Relaxed surfaces of La2Pd2Al (Immm)

Miller indices refer to the conventional cell with roughly a = 4.4 Å, b = 6.0 Å, c = 8.8 Å. A slab's termination, or an adsorbate's site, needn't be the most stable one. Unless it was free, the lattice is the bulk crystal's, which may come from another functional.

A (011) slab (2 Al, 4 La and 4 Pd atoms), relaxed in RPBE:
10
Lattice="4.537 0 0 2.2685 5.3979 0 0 0 23.5355" pbc="T T F"
La 2.269 0.022 7.799
Pd 2.269 3.188 8.18
Al 4.537 2.219 9.218
Pd 2.269 1.266 10.497
La 2.269 4.466 10.765
La 4.537 2.028 12.771
Pd 4.537 5.229 13.038
Al 2.269 4.276 14.318
Pd 4.537 3.307 15.355
La 2.269 1.075 15.736

A (011) slab with N added as an adsorbate (4 Al, 8 La, 1 N and 8 Pd atoms), relaxed in RPBE with the first 10 atoms held:
21
Lattice="2.2685 5.3979 0 -6.8055 5.3979 0 0 0 23.5355" pbc="T T F"
La -4.537 5.42 6.549
La 0 5.42 6.549
Pd -2.269 3.188 6.93
Pd -4.537 8.585 6.93
Al 0 2.219 7.968
Al -2.269 7.617 7.968
Pd -4.537 6.664 9.247
Pd 0 6.664 9.247
La -2.269 4.466 9.515
La -4.537 9.864 9.515
La -2.276 7.444 11.57
La 0.012 1.998 11.654
Pd -0.067 5.149 11.697
Pd -4.44 5.176 11.712
Al -2.287 4.331 13.088
Al -4.52 9.824 13.177
N 0.048 0.917 13.897
Pd -2.252 8.788 14.089
Pd -0.041 3.668 14.174
La -4.658 6.502 14.662
La 0.187 6.52 14.69

A (011) slab (4 Al, 8 La and 8 Pd atoms), relaxed in RPBE with the first 10 atoms held:
20
Lattice="2.2685 5.3979 0 -6.8055 5.3979 0 0 0 23.5355" pbc="T T F"
La -4.537 5.42 6.549
La 0 5.42 6.549
Pd -2.269 3.188 6.93
Pd -4.537 8.585 6.93
Al 0 2.219 7.968
Al -2.269 7.617 7.968
Pd -4.537 6.664 9.247
Pd 0 6.664 9.247
La -2.269 4.466 9.515
La -4.537 9.864 9.515
La -0.003 2.025 11.518
La -2.269 7.423 11.517
Pd -4.53 5.222 11.779
Pd 0.005 5.222 11.781
Al -2.27 4.271 13.062
Al -4.539 9.671 13.063
Pd -0.008 3.304 14.105
Pd -2.276 8.701 14.104
La -4.535 6.458 14.477
La 0 6.459 14.479
